Relaxed structures from a DFT study of interstitial H in amorphous In2O3

They can include metastable forms and reference structures, such as a clean host or a free molecule. Learned potentials proposed many of the starting structures, and made any amorphous part.

A periodic cell (HIn72O108, charge +1), relaxed in HSE06:
181
Lattice="13.4333 0 0 0 13.4333 0 0 0 13.4333" pbc="T T T"
O 11.935 0.384 0.135
In 9.907 6.777 0.163
In 1.985 10.776 0.211
O 6.838 3.097 0.262
In 7.549 1.18 0.384
O 1.068 3.979 0.399
O 5.6 7.441 0.36
In 9.842 10.2 0.4
O 3.962 4.694 0.701
In 12.539 4.782 0.817
In 12.575 11.884 0.861
O 3.035 12.39 0.94
O 11.181 8.365 1.033
O 0.524 9.569 1.13
In 7.991 4.448 1.332
O 5.988 13.405 1.33
In 2.734 2.872 1.388
O 1.112 1.407 1.451
In 7.283 8.363 1.499
O 6.041 10.128 1.48
In 10.54 1.219 1.613
O 3.412 9.625 1.58
O 12.05 2.858 1.67
O 8.431 6.576 1.742
In 7.449 11.805 1.807
O 0.118 6.488 1.942
O 10.909 5.426 1.968
In 4.904 6.222 2.029
O 10.928 11.314 2.033
In 1.91 8.255 2.09
O 8.578 9.93 2.112
O 8.632 0.309 2.159
O 9.187 3.051 2.386
O 0.367 12.117 2.541
O 6.361 4.895 2.609
In 2.108 13.224 2.618
In 11.595 7.211 2.75
O 3.56 1.434 2.776
O 3.022 6.619 2.78
In 4.673 10.461 3.102
In 13.406 2.136 3.181
O 1.844 3.531 3.184
O 11.755 0.722 3.276
O 6.329 7.629 3.314
In 5.29 0.398 3.364
O 6.429 2.126 3.41
In 1.282 5.517 3.416
In 10.142 10.055 3.525
In 10.721 3.922 3.571
O 6.305 11.889 3.614
O 3.581 12.159 3.841
In 8.35 1.602 3.925
O 9.992 7.962 3.925
In 8.171 6.761 4.047
O 1.396 8.827 4.043
In 12.42 12.402 4.089
O 12.717 3.837 4.271
O 1.212 0.89 4.442
In 6.067 3.96 4.446
O 11.954 10.469 4.545
In 3 2.347 4.622
O 12.495 7.018 4.554
O 9.576 5.265 4.784
O 10.041 2.344 4.881
O 4.672 9.36 4.854
O 9.027 10.798 5.043
O 4.154 4.042 5.164
In 13.023 8.904 5.216
O 4.581 0.962 5.431
O 1.476 5.572 5.392
O 7.812 0.275 5.457
O 6.801 5.727 5.453
In 7.264 11.747 5.475
In 5.859 7.766 5.645
In 2.747 8.843 5.569
In 10.813 6.681 5.834
O 7.26 2.953 5.869
O 7.996 8.029 5.959
In 3.642 12.327 5.955
In 0.184 4.133 6.24
O 12.385 13.085 6.151
O 1.972 2.773 6.423
In 10.899 1.517 6.501
In 3.196 5.276 6.524
O 3.808 7.291 6.519
In 0.655 0.829 6.592
O 2.593 10.625 6.648
In 6.409 1.19 6.676
In 8.44 4.37 6.651
O 11.221 8.553 6.682
In 9.286 9.598 6.723
O 5.531 12.066 6.714
O 0.834 8.548 6.804
O 12.26 5.557 6.947
O 12.715 2.399 7.066
O 2.497 0.074 7.205
O 7.777 11 7.415
O 9.548 5.952 7.456
In 3.252 1.864 7.819
O 9.9 3.11 7.773
O 6.005 8.008 7.837
O 1.492 5.233 7.893
In 0.364 6.92 7.989
O 10.358 0.258 8.07
O 5.233 2.199 8.127
In 7.809 7.05 8.135
O 10.444 10.912 8.119
In 1.486 10.074 8.323
In 12.036 12.282 8.298
In 5.999 10.851 8.43
O 7.567 0.714 8.509
In 11.053 4.785 8.489
O 4.051 5.207 8.544
O 7.332 4.918 8.6
O 0.164 0.33 8.744
In 4.152 7.728 8.742
O 9.122 8.554 8.654
In 11.269 8.853 8.831
In 8.899 12.108 8.832
O 12.919 10.315 8.892
O 2.05 8.148 9.098
In 9.337 1.679 9.327
In 5.57 4.057 9.305
O 12.231 6.986 9.313
O 2.162 2.616 9.394
O 4.552 9.809 9.401
O 12.834 4.114 9.503
In 13.004 2.105 9.654
In 2.258 4.748 9.736
O 1.952 11.386 9.83
O 5.539 12.433 9.786
In 6.187 0.96 10.05
O 7.737 10.691 10.129
O 10.36 4.993 10.466
O 7.68 7.053 10.497
O 12.173 12.45 10.498
O 11.093 1.738 10.608
O 5.03 2.525 10.704
O 8.394 2.928 10.7
In 8.238 5.027 10.715
In 3.841 11.415 10.668
O 8.987 13.147 10.652
O 3.968 7.116 10.782
In 8.666 8.917 10.782
O 10.728 9.242 10.816
H 5.605 9.346 10.827
In 0.912 12.889 10.794
In 12.455 5.58 10.979
O 1.148 5.967 11.076
In 12.406 10.475 11.185
In 2.863 1.992 11.283
O 6.123 4.956 11.325
In 2.074 8.088 11.251
O 3.093 13.347 11.393
O 0.699 1.498 11.458
O 3.148 4.118 11.547
O 0.148 8.85 11.602
O 6.087 9.063 11.636
In 5.833 6.978 11.68
In 7.144 11.938 11.668
In 10.708 13.316 11.841
In 10.158 3.205 11.965
O 6.465 0.476 12.106
O 3.07 9.815 12.107
O 5.16 11.493 12.406
O 12.136 3.669 12.466
In 5.144 3.582 12.637
O 0.476 11.733 12.578
O 11.179 11.29 12.732
O 11.962 6.377 12.842
O 9.046 4.953 12.894
In 2.276 5.412 12.933
O 8.758 8.505 12.971
O 9.552 1.504 13.145
O 3.811 1.959 13.233
In 4.491 13.346 13.227
In 13.273 2.025 13.316
In 4.81 9.578 13.319
O 8.322 11.698 13.345
O 1.873 7.381 13.365
In 13.109 8.045 13.43

A periodic cell (HIn72O108, charge -1), relaxed in r2SCAN:
181
Lattice="13.4333 0 0 0 13.4333 0 0 0 13.4333" pbc="T T T"
In 13.07 8.092 0
O 11.928 0.4 0.133
O 6.833 3.012 0.216
In 1.984 10.785 0.202
In 7.532 1.05 0.263
In 9.93 6.749 0.26
O 1.081 3.978 0.405
O 5.577 7.386 0.414
In 9.82 10.239 0.425
O 3.975 4.67 0.726
In 12.571 4.806 0.852
In 12.564 11.889 0.867
O 2.951 12.438 0.94
O 11.19 8.408 1.098
O 0.485 9.614 1.132
In 7.96 4.39 1.305
O 5.962 13.386 1.345
In 2.751 2.877 1.402
O 1.104 1.415 1.453
In 7.266 8.357 1.468
O 6.027 10.123 1.505
In 10.509 1.219 1.621
O 3.376 9.626 1.579
O 12.026 2.895 1.695
O 8.415 6.561 1.789
In 7.441 11.803 1.871
O 10.921 5.472 1.998
O 0.134 6.499 1.974
In 4.883 6.202 2.065
In 1.876 8.237 2.077
O 8.569 9.913 2.149
O 10.895 11.359 2.057
O 8.613 0.304 2.183
O 9.185 3.049 2.395
O 6.385 4.899 2.603
O 0.353 12.091 2.561
In 2.075 13.237 2.64
O 3.556 1.438 2.793
O 3.013 6.627 2.826
In 11.64 7.258 2.797
In 4.663 10.461 3.101
O 11.773 0.729 3.246
In 13.406 2.164 3.186
O 1.816 3.524 3.199
O 6.326 7.64 3.349
In 5.288 0.379 3.388
O 6.391 2.133 3.402
In 1.271 5.523 3.485
In 10.729 3.926 3.574
In 10.119 10.075 3.561
O 6.309 11.879 3.667
O 3.582 12.174 3.806
In 8.326 1.623 3.954
In 8.174 6.746 4.028
O 9.997 7.969 3.984
O 1.346 8.808 4.017
In 12.413 12.423 4.106
O 12.737 3.877 4.297
O 1.186 0.885 4.441
In 6.063 3.978 4.432
O 12.54 7.016 4.593
O 11.93 10.488 4.575
In 3.013 2.339 4.651
O 10.099 2.303 4.845
O 9.577 5.266 4.796
O 4.606 9.33 4.83
O 4.101 4.14 4.969
O 9.007 10.85 5.09
In 13.026 8.942 5.269
O 7.713 0.332 5.522
O 4.588 0.922 5.468
O 1.525 5.598 5.457
O 6.79 5.746 5.483
In 2.71 8.755 5.548
In 5.846 7.785 5.606
In 7.228 11.787 5.581
O 7.41 3 5.727
In 10.829 6.691 5.841
In 3.577 12.257 5.932
O 7.959 8.06 6.015
O 12.353 13.113 6.161
In 0.23 4.113 6.278
In 10.866 1.534 6.541
O 2.009 2.747 6.455
O 3.878 7.245 6.511
O 2.366 10.623 6.471
In 0.652 0.844 6.598
In 3.271 5.176 6.572
O 5.413 11.725 6.646
In 6.355 1.439 6.691
In 8.429 4.451 6.676
O 11.25 8.575 6.681
O 0.872 8.475 6.8
In 9.298 9.636 6.764
O 12.267 5.532 6.938
O 12.705 2.408 7.135
O 2.439 0.014 7.153
O 9.573 6.016 7.473
O 7.751 10.997 7.538
O 5.064 2.889 7.621
O 9.868 3.146 7.789
In 3.336 1.736 7.903
O 1.501 5.145 7.892
In 0.373 6.86 7.983
O 6.003 8.246 7.962
O 10.292 0.253 8.069
O 10.484 10.902 8.133
In 7.809 7.136 8.153
In 1.619 10.026 8.339
In 5.85 10.489 8.3
In 12.053 12.285 8.283
O 7.336 0.955 8.518
In 11.055 4.821 8.517
O 7.333 5.017 8.581
O 4.035 5.4 8.636
O 9.186 8.578 8.677
O 0.178 0.327 8.755
H 4.441 0.537 8.843
In 4.08 7.656 8.752
In 11.337 8.848 8.841
O 12.979 10.297 8.869
O 3.984 9.829 8.999
In 8.922 12.029 8.955
O 1.935 7.989 9.118
In 9.238 1.686 9.34
In 5.564 4.109 9.279
O 12.213 6.932 9.299
O 2.123 2.609 9.383
O 12.862 4.158 9.523
In 13.017 2.135 9.62
In 2.221 4.729 9.758
O 1.865 11.352 9.902
O 5.697 11.938 9.893
In 5.955 0.657 10.047
O 8.144 10.694 10.377
O 10.362 5.044 10.503
O 7.722 7.088 10.477
O 12.142 12.46 10.48
O 11.113 1.787 10.589
O 5.069 2.507 10.616
O 8.986 13.329 10.576
O 8.41 2.995 10.746
In 8.222 5.061 10.74
In 3.788 11.269 10.665
In 0.911 12.928 10.789
O 3.988 7.205 10.855
In 8.799 8.849 10.881
O 10.866 9.118 10.877
In 12.446 5.598 11.018
O 1.145 5.944 11.139
In 2.891 1.985 11.249
In 12.449 10.498 11.174
O 6.106 5.055 11.32
In 2.044 8.045 11.259
O 3.135 13.335 11.339
O 0.71 1.522 11.465
O 3.185 4.126 11.542
O 0.145 8.836 11.597
In 5.899 7.164 11.656
O 6.259 9.208 11.85
In 6.904 11.51 11.777
In 10.681 13.347 11.814
In 10.171 3.221 11.957
O 6.376 0.275 12.07
O 3.01 9.751 12.102
O 12.144 3.703 12.486
O 4.928 11.451 12.524
In 5.168 3.597 12.574
O 0.457 11.749 12.569
O 11.159 11.303 12.723
O 9.041 4.954 12.929
O 11.958 6.394 12.887
In 2.314 5.417 12.96
O 9.542 1.489 13.131
O 8.81 8.467 13.055
O 3.812 1.976 13.213
In 4.442 13.355 13.245
In 13.273 2.039 13.315
In 4.773 9.482 13.332
O 1.854 7.382 13.408
O 8.268 11.735 13.378

A periodic cell (HIn72O108, charge -1), relaxed in HSE06:
181
Lattice="13.4333 0 0 0 13.4333 0 0 0 13.4333" pbc="T T T"
In 13.09 8.067 0.013
O 11.913 0.412 0.12
In 7.521 1.059 0.25
O 6.832 3.02 0.208
In 1.971 10.777 0.211
In 9.942 6.748 0.272
O 1.075 3.964 0.401
O 5.594 7.39 0.424
In 9.808 10.252 0.423
O 3.96 4.654 0.704
In 12.565 4.791 0.854
In 12.538 11.924 0.866
O 2.943 12.429 0.939
O 11.221 8.363 1.106
O 0.525 9.567 1.142
In 7.963 4.392 1.299
O 5.956 13.402 1.339
O 1.099 1.41 1.448
In 2.744 2.852 1.391
In 7.267 8.358 1.497
O 6.019 10.121 1.529
In 10.497 1.239 1.613
O 3.384 9.628 1.589
O 12.029 2.88 1.689
O 8.416 6.557 1.782
In 7.421 11.807 1.865
O 10.931 5.455 2.009
In 4.888 6.177 2.014
O 0.146 6.455 1.999
O 10.895 11.308 2.028
In 1.901 8.236 2.088
O 8.563 9.922 2.146
O 8.607 0.319 2.172
O 9.181 3.065 2.404
O 0.343 12.096 2.545
O 6.365 4.882 2.58
In 2.072 13.228 2.637
O 3.548 1.428 2.801
O 3.043 6.62 2.795
In 11.647 7.231 2.807
In 4.659 10.469 3.114
O 11.771 0.693 3.21
In 13.391 2.143 3.178
O 1.827 3.506 3.185
In 5.287 0.391 3.389
O 6.39 2.136 3.43
O 6.37 7.634 3.362
In 1.342 5.502 3.451
In 10.718 3.922 3.593
In 10.115 10.076 3.562
O 6.306 11.903 3.664
O 3.569 12.165 3.818
In 8.32 1.617 3.947
In 8.199 6.759 4.036
O 9.997 7.978 3.968
O 1.363 8.78 4.034
In 12.442 12.428 4.12
O 12.712 3.823 4.304
O 1.17 0.876 4.427
In 6.062 3.994 4.425
O 12.511 7.04 4.611
O 11.941 10.491 4.552
In 3.008 2.336 4.653
O 10.092 2.272 4.833
O 9.592 5.282 4.807
O 4.599 9.293 4.801
O 4.111 4.121 5.003
O 8.986 10.83 5.089
In 13.027 8.945 5.26
O 1.524 5.56 5.425
O 7.69 0.347 5.522
O 4.593 0.923 5.469
O 6.798 5.754 5.464
In 5.854 7.781 5.593
In 2.715 8.77 5.565
In 7.232 11.805 5.581
O 7.402 3.031 5.735
In 10.832 6.697 5.865
In 3.579 12.264 5.937
O 7.951 8.062 6.037
O 12.38 13.099 6.163
In 0.214 4.117 6.257
O 1.994 2.736 6.444
In 10.86 1.56 6.547
O 3.877 7.25 6.511
O 2.393 10.618 6.502
In 0.646 0.854 6.596
In 3.258 5.196 6.564
O 5.408 11.673 6.608
In 6.356 1.472 6.688
In 8.411 4.475 6.688
O 11.229 8.589 6.679
O 0.857 8.481 6.802
In 9.283 9.642 6.771
O 12.263 5.529 6.95
O 2.438 0.032 7.13
O 12.7 2.411 7.106
O 9.565 6.017 7.48
O 5.056 2.874 7.645
O 7.747 11.018 7.552
O 9.856 3.156 7.787
In 3.326 1.743 7.898
O 1.499 5.161 7.882
In 0.38 6.869 7.99
O 5.998 8.25 7.967
O 10.299 0.27 8.056
O 10.489 10.917 8.125
In 7.807 7.155 8.165
In 5.839 10.497 8.29
In 12.052 12.302 8.287
In 1.61 10.035 8.352
O 7.31 1.002 8.529
In 11.045 4.811 8.515
O 7.316 5.043 8.585
O 4.029 5.399 8.629
O 9.188 8.588 8.678
O 0.167 0.346 8.758
In 4.08 7.669 8.755
In 11.347 8.867 8.822
H 4.403 0.533 8.877
O 12.98 10.316 8.862
O 4 9.834 9.018
In 8.935 11.993 8.982
O 1.941 8.012 9.124
In 9.229 1.68 9.332
In 5.559 4.117 9.277
O 12.232 6.956 9.295
O 2.14 2.617 9.387
O 12.834 4.142 9.527
In 13.006 2.129 9.646
In 2.23 4.726 9.741
O 1.877 11.366 9.904
O 5.697 11.935 9.892
In 5.939 0.657 10.044
O 8.158 10.685 10.415
O 10.365 5.066 10.494
O 7.731 7.099 10.494
O 12.161 12.453 10.486
O 11.107 1.782 10.59
O 5.081 2.521 10.619
O 9.015 13.324 10.552
O 8.444 3.019 10.727
In 8.226 5.074 10.748
In 3.79 11.264 10.671
O 4.001 7.226 10.844
O 10.882 9.139 10.842
In 0.912 12.921 10.804
In 8.83 8.844 10.884
In 12.445 5.609 11.001
O 1.147 5.934 11.112
In 2.898 1.982 11.241
In 12.447 10.496 11.19
O 6.111 5.07 11.329
In 2.049 8.044 11.268
O 3.129 13.338 11.349
O 0.711 1.513 11.467
O 3.177 4.119 11.53
O 0.158 8.851 11.629
In 5.899 7.178 11.659
In 6.893 11.499 11.781
In 10.693 13.355 11.798
O 6.248 9.208 11.888
In 10.174 3.223 11.951
O 6.378 0.269 12.06
O 3.009 9.752 12.121
O 12.134 3.687 12.494
O 4.923 11.456 12.522
In 5.167 3.599 12.565
O 0.446 11.746 12.591
O 11.144 11.314 12.716
O 9.053 4.959 12.933
In 2.293 5.388 12.941
O 11.979 6.375 12.884
O 8.858 8.473 13.047
O 9.53 1.497 13.129
O 3.812 1.971 13.206
In 4.434 13.35 13.247
In 13.269 2.036 13.314
O 1.855 7.344 13.399
In 4.773 9.498 13.351
O 8.24 11.72 13.385

A periodic cell (HIn72O108, charge -1), relaxed in r2SCAN:
181
Lattice="13.4333 0 0 0 13.4333 0 0 0 13.4333" pbc="T T T"
O 1.642 7.458 0.059
In 13.026 8.146 0.06
In 9.766 10.057 0.125
O 11.974 0.362 0.191
In 9.908 6.697 0.228
In 2.05 10.809 0.187
In 7.567 1.166 0.332
O 6.821 3.077 0.258
O 1.139 4.1 0.368
O 5.671 7.397 0.433
O 4.007 4.685 0.697
In 12.625 4.833 0.856
In 12.648 11.808 0.949
O 3.075 12.417 0.967
O 11.142 8.448 1.109
O 0.454 9.748 1.153
O 6.017 13.401 1.286
In 2.734 2.949 1.363
In 7.967 4.408 1.358
O 6.075 10.13 1.436
O 1.129 1.454 1.458
In 7.306 8.35 1.483
O 3.425 9.618 1.507
In 10.583 1.141 1.661
O 12.088 2.892 1.686
In 7.5 11.793 1.741
O 8.444 6.541 1.8
O 10.918 5.429 1.975
In 4.91 6.214 2.028
O 0.082 6.536 2.037
O 8.693 9.952 1.969
O 8.637 0.288 2.136
In 1.879 8.296 2.07
O 11.034 11.695 2.34
O 9.218 3.02 2.394
O 0.393 12.21 2.632
In 2.138 13.284 2.632
O 3.591 1.502 2.736
O 6.399 4.934 2.671
O 3.044 6.666 2.788
In 11.591 7.206 2.818
In 4.67 10.516 3.016
In 0.01 2.183 3.218
O 1.824 3.576 3.185
In 5.317 0.432 3.309
O 11.715 0.9 3.446
O 6.48 2.163 3.356
In 1.315 5.573 3.446
O 6.387 7.702 3.374
In 10.215 10.072 3.425
O 6.338 11.9 3.549
In 10.744 3.906 3.578
O 3.626 12.215 3.823
In 8.379 1.607 3.93
O 9.995 7.989 3.932
In 8.191 6.715 4.044
O 1.375 8.81 4.039
In 12.297 12.42 4.057
O 12.716 3.865 4.334
O 1.286 0.95 4.47
In 6.077 3.949 4.489
In 3.018 2.378 4.612
O 12.486 6.994 4.638
O 11.952 10.443 4.61
O 9.592 5.258 4.797
O 4.664 9.445 4.816
O 9.027 10.732 4.943
O 9.958 2.476 5.016
O 4.125 4.127 5.052
O 4.631 1.009 5.346
In 13.025 8.892 5.289
O 7.91 0.243 5.436
O 1.474 5.674 5.423
In 7.29 11.721 5.4
O 6.793 5.738 5.499
In 2.759 8.904 5.546
In 5.916 7.863 5.562
O 7.208 2.903 5.924
In 10.784 6.688 5.897
O 8.103 7.959 5.957
In 3.666 12.428 5.962
O 12.389 13.143 6.136
In 0.188 4.201 6.276
O 1.942 2.884 6.388
In 10.951 1.506 6.498
In 3.193 5.295 6.516
O 3.883 7.319 6.517
O 2.487 10.753 6.537
In 0.712 0.853 6.622
In 6.426 1.044 6.673
In 8.491 4.282 6.654
In 9.334 9.6 6.677
O 5.592 12.169 6.693
O 11.263 8.541 6.762
O 0.915 8.577 6.841
O 12.268 5.594 7.024
O 2.611 0.26 7.227
O 12.746 2.424 7.173
O 7.826 11.009 7.319
O 9.541 5.913 7.498
O 6.117 8.435 7.702
O 9.94 3.093 7.839
In 3.287 2.148 7.856
O 1.506 5.394 7.925
O 10.405 0.251 8.082
In 0.336 7.036 8.119
In 7.768 7.064 8.061
O 10.457 10.903 8.108
O 5.323 1.972 8.193
O 3.81 4.303 8.31
In 1.563 10.119 8.331
In 12.056 12.252 8.295
In 6.048 10.721 8.36
O 7.643 0.609 8.514
In 11.078 4.786 8.541
O 7.291 4.889 8.539
In 4.213 7.947 8.619
O 9.084 8.569 8.65
O 0.169 0.245 8.735
In 8.895 12.13 8.788
In 11.175 8.889 8.943
O 12.927 10.273 8.939
O 4.216 9.992 9.013
O 2.077 8.166 9.178
In 5.569 4.006 9.296
In 9.361 1.639 9.368
O 1.91 2.471 9.399
H 4.859 6.535 9.433
O 12.15 7.021 9.396
In 13.033 2.086 9.602
O 12.933 4.149 9.565
In 1.956 4.596 9.746
O 5.565 12.341 9.762
O 1.913 11.407 9.862
In 6.128 0.905 9.972
O 7.706 10.709 9.996
O 7.634 6.978 10.346
O 10.363 4.977 10.51
O 12.128 12.457 10.531
O 11.13 1.762 10.632
In 3.848 11.384 10.628
O 4.984 2.482 10.701
O 8.384 2.911 10.716
In 8.211 5.004 10.683
O 9.028 13.127 10.669
In 8.415 8.884 10.777
In 0.893 12.9 10.817
O 10.535 9.368 10.941
In 12.425 5.599 11.065
O 1.072 6.018 11.094
In 12.377 10.504 11.21
In 2.82 1.965 11.285
O 6.091 4.936 11.287
In 1.991 8.115 11.317
O 3.11 13.328 11.393
O 0.657 1.477 11.505
O 3.049 4.063 11.475
In 5.742 6.988 11.608
O 0.034 8.834 11.601
O 6.2 8.992 11.598
In 7.09 11.905 11.577
O 3.683 6.916 11.716
In 10.711 13.325 11.901
In 10.166 3.216 11.991
O 6.464 0.469 12.055
O 3.074 9.832 12.055
O 5.147 11.478 12.395
O 12.145 3.726 12.496
In 5.13 3.564 12.601
O 0.494 11.742 12.58
O 9.011 4.906 12.911
In 2.426 5.565 12.861
O 11.916 6.425 12.914
O 11.233 11.265 12.879
O 8.697 8.336 12.965
O 9.589 1.488 13.158
O 3.802 1.961 13.23
In 4.895 9.49 13.198
O 8.332 11.655 13.23
In 4.503 13.355 13.192
In 13.263 2.054 13.343

A periodic cell (HIn72O108, charge -1), relaxed in HSE06:
181
Lattice="13.4333 0 0 0 13.4333 0 0 0 13.4333" pbc="T T T"
O 1.63 7.423 0.063
In 13.036 8.138 0.059
O 11.957 0.371 0.165
In 9.92 6.713 0.24
In 9.779 10.094 0.22
In 2.045 10.806 0.195
In 7.568 1.171 0.315
O 6.83 3.082 0.253
O 1.135 4.087 0.352
O 5.681 7.399 0.461
O 3.989 4.66 0.66
In 12.626 4.83 0.849
In 12.638 11.83 0.931
O 3.063 12.419 0.962
O 11.171 8.417 1.125
O 0.482 9.721 1.153
In 2.722 2.924 1.342
In 7.969 4.423 1.348
O 6.015 13.419 1.285
O 1.125 1.448 1.439
In 7.304 8.349 1.522
O 3.426 9.624 1.518
O 6.065 10.127 1.463
In 10.575 1.198 1.626
O 12.099 2.888 1.658
In 7.471 11.8 1.75
O 8.449 6.536 1.797
O 10.935 5.421 1.987
In 4.89 6.165 1.963
O 8.671 9.961 2.011
O 8.643 0.307 2.115
O 0.092 6.495 2.065
In 1.891 8.296 2.067
O 11.046 11.598 2.317
O 9.215 3.049 2.392
O 6.368 4.923 2.641
O 0.388 12.208 2.608
In 2.133 13.277 2.629
O 3.585 1.49 2.733
O 3.065 6.663 2.755
In 11.609 7.184 2.831
In 4.662 10.515 3.034
In 13.429 2.165 3.193
O 1.832 3.562 3.159
In 5.316 0.446 3.314
O 11.731 0.851 3.354
O 6.484 2.164 3.385
In 1.378 5.557 3.417
O 6.471 7.726 3.422
In 10.198 10.061 3.473
In 10.728 3.914 3.597
O 6.327 11.918 3.558
O 3.605 12.2 3.832
In 8.382 1.591 3.904
O 10.008 7.99 3.917
O 1.385 8.779 4.047
In 12.293 12.403 4.029
In 8.232 6.733 4.067
O 12.69 3.809 4.333
O 1.277 0.961 4.446
In 6.08 3.964 4.479
In 3.009 2.375 4.601
O 11.956 10.448 4.63
O 12.46 7.011 4.666
O 9.611 5.265 4.825
O 4.651 9.401 4.793
O 9.984 2.403 4.959
O 9 10.73 4.974
O 4.13 4.11 5.056
O 4.627 1.002 5.341
In 13.027 8.892 5.285
O 7.863 0.263 5.426
O 1.476 5.629 5.394
In 7.28 11.742 5.417
O 6.816 5.733 5.483
In 5.938 7.859 5.559
In 2.76 8.896 5.554
O 7.198 2.939 5.942
In 10.788 6.689 5.937
O 8.127 7.951 5.99
In 3.657 12.42 5.962
O 12.376 13.159 6.105
In 0.17 4.195 6.243
O 1.934 2.882 6.374
In 10.942 1.516 6.501
In 3.185 5.283 6.508
O 3.869 7.306 6.518
In 0.687 0.857 6.596
O 2.519 10.722 6.57
In 6.418 1.091 6.666
In 8.434 4.334 6.691
In 9.315 9.612 6.707
O 5.57 12.129 6.683
O 0.897 8.577 6.845
O 11.237 8.553 6.766
O 12.261 5.57 7.036
O 2.581 0.267 7.178
O 12.738 2.427 7.152
O 7.816 11.034 7.347
O 9.533 5.914 7.529
O 6.112 8.415 7.679
In 3.267 2.139 7.836
O 9.913 3.098 7.818
O 1.513 5.402 7.918
O 10.396 0.264 8.077
In 0.357 7.037 8.127
In 7.775 7.096 8.093
O 10.45 10.926 8.114
O 5.288 1.947 8.193
O 3.808 4.294 8.296
In 1.54 10.124 8.338
In 12.043 12.268 8.299
In 6.045 10.742 8.369
O 7.631 0.629 8.527
In 11.072 4.749 8.533
O 7.256 4.918 8.557
In 4.212 7.955 8.6
O 0.148 0.252 8.721
O 9.083 8.591 8.668
In 8.894 12.133 8.813
In 11.184 8.895 8.923
O 12.923 10.3 8.927
O 4.272 9.972 9.067
O 2.085 8.193 9.185
In 5.547 4.019 9.306
In 9.354 1.647 9.362
O 1.918 2.457 9.394
O 12.185 7.05 9.391
H 4.841 6.561 9.459
In 13.038 2.075 9.608
O 12.927 4.133 9.568
In 1.936 4.577 9.726
O 1.935 11.425 9.846
O 5.561 12.337 9.773
In 6.108 0.89 9.965
O 7.718 10.715 10.038
O 7.65 6.999 10.37
O 10.374 4.996 10.493
O 12.147 12.45 10.54
O 11.131 1.77 10.614
In 3.851 11.377 10.641
O 5.012 2.491 10.7
O 8.423 2.95 10.701
In 8.214 5.027 10.695
O 9.052 13.14 10.666
In 8.452 8.896 10.809
In 0.897 12.884 10.825
O 10.569 9.359 10.897
In 12.422 5.614 11.047
O 1.071 6.011 11.069
In 12.36 10.493 11.211
In 2.826 1.96 11.274
O 6.086 4.954 11.293
In 2.001 8.114 11.326
O 3.034 4.049 11.443
O 3.12 13.333 11.392
O 0.663 1.461 11.498
In 5.731 7.002 11.614
O 0.063 8.864 11.626
In 7.086 11.897 11.605
O 3.679 6.914 11.739
O 6.215 8.983 11.66
In 10.731 13.346 11.876
O 6.475 0.46 12.047
In 10.176 3.235 11.974
O 3.078 9.832 12.076
O 5.144 11.484 12.404
O 12.143 3.723 12.491
In 5.142 3.556 12.594
O 0.498 11.747 12.594
In 2.407 5.543 12.828
O 9.024 4.93 12.907
O 11.926 6.419 12.908
O 11.226 11.255 12.873
O 8.756 8.378 12.983
O 9.583 1.516 13.143
O 3.809 1.959 13.215
In 4.899 9.503 13.221
In 4.497 13.352 13.199
In 13.262 2.055 13.328
O 8.312 11.649 13.26
